Relaxed structures: F-43m CdTe(100) on I41/a HfGeO4(001)

2 cells of CdTe(100) on 2 of HfGeO4(001), with [001] along [110]; the film is strained by +5.0% and +5.0% in the plane and −7.3% along its normal. The learned potential PET-MAD placed the film on the substrate, for up to three pairs of terminations. DFT then relaxed up to 6 Å on each side of the interface, with the rest of the substrate held and the rest of the film rigid, and the same atoms of each slab alone.

The interface (14 Cd, 14 Ge, 14 Hf, 56 O and 14 Te atoms), relaxed in r2SCAN+rVV10:
112
Lattice="4.8456 4.8456 0 -4.8456 4.8456 0 0 0 51.84" pbc="T T F"
O 1.048 1.24 6.803
O -1.05 3.604 6.804
O 1.048 6.085 6.803
O -1.05 8.45 6.804
Ge 0 4.843 7.523
Ge 0 9.689 7.523
Hf 2.422 2.421 7.779
Hf 2.422 7.267 7.779
O -3.602 3.966 8.472
O 1.244 3.966 8.472
O -1.242 5.724 8.473
O 3.603 5.724 8.473
O 1.32 1.579 9.495
O -1.321 3.266 9.495
O 1.32 6.425 9.495
O -1.321 8.111 9.495
Ge 0 2.422 10.311
Hf -2.423 4.844 10.307
Hf 2.423 4.844 10.307
Ge 0 7.268 10.311
O -0.841 1.115 11.162
O 0.842 3.731 11.162
O -0.841 5.961 11.162
O 0.842 8.576 11.162
O -1.584 3.724 12.076
O 3.261 3.724 12.076
O -3.261 5.968 12.076
O 1.584 5.968 12.076
Hf 0 0 12.939
Ge -2.423 2.423 12.939
Ge 2.423 2.423 12.939
Hf 0 4.846 12.939
O -1.122 1.584 13.803
O 1.122 3.261 13.803
O -1.122 6.43 13.803
O 1.122 8.107 13.803
O -1.122 4.007 14.689
O 3.724 4.007 14.689
O -3.724 5.684 14.689
O 1.122 5.684 14.689
Hf 0 2.423 15.553
Ge -2.423 4.846 15.553
Ge 2.423 4.846 15.553
Hf 0 7.268 15.553
O -3.261 3.545 16.416
O 1.584 3.545 16.416
O -1.584 6.147 16.416
O 3.261 6.147 16.416
O 0.839 1.301 17.302
O -0.839 3.545 17.302
O 0.839 6.147 17.302
O -0.839 8.39 17.302
Ge 0 0 18.166
Hf -2.423 2.423 18.166
Hf 2.423 2.423 18.166
Ge 0 4.846 18.166
O -3.546 4.01 19.024
O 1.297 4.006 19.025
O -1.301 5.68 19.023
O 3.547 5.684 19.024
O 1.309 1.581 19.939
O -1.311 3.263 19.939
O 1.298 6.426 19.936
O -1.301 8.109 19.936
Ge -0.002 2.42 20.775
Hf -2.425 4.844 20.795
Hf 2.421 4.844 20.791
Ge -0.002 7.267 20.801
O -0.842 1.117 21.618
O 0.838 3.724 21.619
O -0.861 5.963 21.633
O 0.857 8.57 21.634
O -1.556 3.714 22.622
O 3.318 3.712 22.583
O -3.296 5.973 22.624
O 1.522 5.975 22.585
Hf -0.011 0.026 23.384
Hf 0.005 4.812 23.382
Ge 2.427 2.436 23.466
Ge 2.412 7.253 23.469
O -1.217 1.429 24.236
O 1.218 3.417 24.24
O -1.174 6.35 24.291
O 1.167 8.181 24.298
Cd -0.02 7.245 26.207
Te -0.033 0.192 26.775
Te -0.046 4.601 26.767
Cd -2.461 4.816 28.282
Cd 2.381 4.811 28.273
Te 2.391 2.395 29.799
Te 2.374 7.233 29.796
Cd -0.04 2.391 31.289
Cd -0.04 7.237 31.289
Te -0.04 4.814 32.802
Te 4.805 4.814 32.802
Cd -2.463 4.814 34.315
Cd 2.382 4.814 34.315
Te 2.382 2.391 35.828
Te 2.382 7.237 35.828
Cd -0.04 2.391 37.341
Cd -0.04 7.237 37.341
Te -0.04 4.814 38.855
Te 4.805 4.814 38.855
Cd -2.463 4.814 40.368
Cd 2.382 4.814 40.368
Te -2.461 7.224 41.881
Te 2.384 7.248 41.882
Cd -0.039 2.391 43.417
Cd -0.04 7.245 43.421
Cd -2.453 4.813 44.95
Te 0.187 4.816 44.977
Te 4.597 4.818 44.989

The strained slab of F-43m CdTe(100) alone (14 Cd and 14 Te atoms), relaxed in r2SCAN+rVV10:
28
Lattice="4.8456 4.8456 0 -4.8456 4.8456 0 0 0 32" pbc="T T F"
Te -0.068 4.579 6.84
Te -0.07 0.169 6.856
Cd -0.074 7.222 6.883
Cd -2.485 4.789 8.406
Cd 2.35 4.79 8.409
Te 2.362 2.367 9.945
Te 2.34 7.214 9.946
Cd -0.072 2.365 11.461
Cd -0.072 7.211 11.461
Te -0.072 4.788 12.974
Te 4.774 4.788 12.974
Cd -2.494 4.788 14.487
Cd 2.351 4.788 14.487
Te 2.351 2.365 16
Te 2.351 7.211 16
Cd -0.072 2.365 17.513
Cd -0.072 7.211 17.513
Te -0.072 4.788 19.026
Te 4.774 4.788 19.026
Cd -2.494 4.788 20.539
Cd 2.351 4.788 20.539
Te 2.354 2.353 22.053
Te 2.353 7.223 22.054
Cd -0.07 2.365 23.589
Cd -0.071 7.219 23.592
Cd -2.484 4.788 25.121
Te 0.156 4.79 25.148
Te 4.566 4.792 25.16

The interface (14 Cd, 14 Ge, 14 Hf, 56 O and 14 Te atoms), relaxed in r2SCAN+rVV10:
112
Lattice="4.8456 4.8456 0 -4.8456 4.8456 0 0 0 56" pbc="T T F"
O 1.048 1.24 7.454
O -1.05 3.604 7.455
O 1.048 6.085 7.454
O -1.05 8.45 7.455
Ge 0 4.843 8.174
Ge 0 9.689 8.174
Hf 2.422 2.421 8.43
Hf 2.422 7.267 8.43
O -3.602 3.966 9.123
O 1.244 3.966 9.123
O -1.242 5.724 9.124
O 3.603 5.724 9.124
O 1.32 1.579 10.146
O -1.321 3.266 10.146
O 1.32 6.425 10.146
O -1.321 8.111 10.146
Ge 0 2.422 10.962
Hf -2.423 4.844 10.958
Hf 2.423 4.844 10.958
Ge 0 7.268 10.962
O -0.841 1.115 11.813
O 0.842 3.731 11.813
O -0.841 5.961 11.813
O 0.842 8.576 11.813
O -1.584 3.724 12.727
O 3.261 3.724 12.727
O -3.261 5.968 12.727
O 1.584 5.968 12.727
Hf 0 0 13.59
Ge -2.423 2.423 13.59
Ge 2.423 2.423 13.59
Hf 0 4.846 13.59
O -1.122 1.584 14.454
O 1.122 3.261 14.454
O -1.122 6.43 14.454
O 1.122 8.107 14.454
O -1.122 4.007 15.34
O 3.724 4.007 15.34
O -3.724 5.684 15.34
O 1.122 5.684 15.34
Hf 0 2.423 16.203
Ge -2.423 4.846 16.203
Ge 2.423 4.846 16.203
Hf 0 7.268 16.203
O -3.261 3.545 17.067
O 1.584 3.545 17.067
O -1.584 6.147 17.067
O 3.261 6.147 17.067
O 0.839 1.301 17.953
O -0.839 3.545 17.953
O 0.839 6.147 17.953
O -0.839 8.39 17.953
Ge 0 0 18.817
Hf -2.423 2.423 18.817
Hf 2.423 2.423 18.817
Ge 0 4.846 18.817
O -3.539 4.014 19.669
O 1.297 4.009 19.679
O -1.301 5.683 19.672
O 3.544 5.683 19.674
O 1.308 1.587 20.593
O -1.305 3.267 20.592
O 1.305 6.431 20.599
O -1.302 8.108 20.582
Ge 0.004 2.434 21.441
Hf -2.419 4.848 21.441
Hf 2.422 4.846 21.446
Ge -0.006 7.263 21.449
O -0.844 1.121 22.264
O 0.836 3.745 22.283
O -0.843 5.94 22.271
O 0.849 8.588 22.256
O 3.305 3.704 23.201
O -1.545 3.665 23.303
O -3.294 6.014 23.266
O 1.533 6.016 23.31
Hf 0.003 0.003 23.956
Hf -0.013 4.83 24.046
Ge 2.437 2.455 24.151
Ge 2.419 7.26 24.237
O -1.145 6.36 24.912
O 1.157 8.306 24.948
O -1.188 1.352 24.971
O 1.247 3.456 24.952
Te -1.24 4.263 26.992
Cd -0.083 2.421 28.551
Cd -0.143 6.127 28.585
Te 2.176 6.639 29.995
Te -2.667 6.721 30.037
Cd -2.864 4.239 31.487
Cd 2.009 4.278 31.557
Te -0.412 4.258 33.023
Te -0.412 9.104 33.023
Cd -0.412 1.835 34.536
Cd -0.412 6.681 34.536
Te -2.835 6.681 36.05
Te 2.01 6.681 36.05
Cd -2.835 4.258 37.563
Cd 2.01 4.258 37.563
Te -0.412 4.258 39.076
Te -0.412 9.104 39.076
Cd -0.412 1.835 40.589
Cd -0.412 6.681 40.589
Te -2.835 6.681 42.102
Te 2.01 6.681 42.102
Cd 2.017 4.232 43.597
Cd -2.831 4.284 43.596
Te -0.408 4.265 45.129
Te -0.409 9.109 45.132
Cd -1.055 1.846 46.5
Cd 0.252 6.685 46.499
Te 2.021 6.677 48.524

The strained slab of F-43m CdTe(100) alone (14 Cd and 14 Te atoms), relaxed in r2SCAN+rVV10:
28
Lattice="4.8456 4.8456 0 -4.8456 4.8456 0 0 0 35.84" pbc="T T F"
Te -0.453 4.285 6.972
Cd -0.409 2.514 8.979
Cd -0.404 6.06 8.974
Te -2.834 6.711 10.354
Te 2.01 6.708 10.36
Cd -2.864 4.289 11.877
Cd 2.028 4.284 11.88
Te -0.417 4.286 13.379
Te -0.417 9.132 13.379
Cd -0.417 1.863 14.892
Cd -0.417 6.709 14.892
Te -2.84 6.709 16.405
Te 2.006 6.709 16.405
Cd -2.84 4.286 17.918
Cd 2.006 4.286 17.918
Te -0.417 4.286 19.431
Te -0.417 9.132 19.431
Cd -0.417 1.863 20.945
Cd -0.417 6.709 20.945
Te -2.84 6.709 22.458
Te 2.006 6.709 22.458
Cd -2.836 4.312 23.951
Cd 2.012 4.26 23.953
Te -0.413 4.293 25.485
Te -0.414 9.137 25.488
Cd -1.06 1.874 26.855
Cd 0.247 6.713 26.855
Te 2.016 6.705 28.879
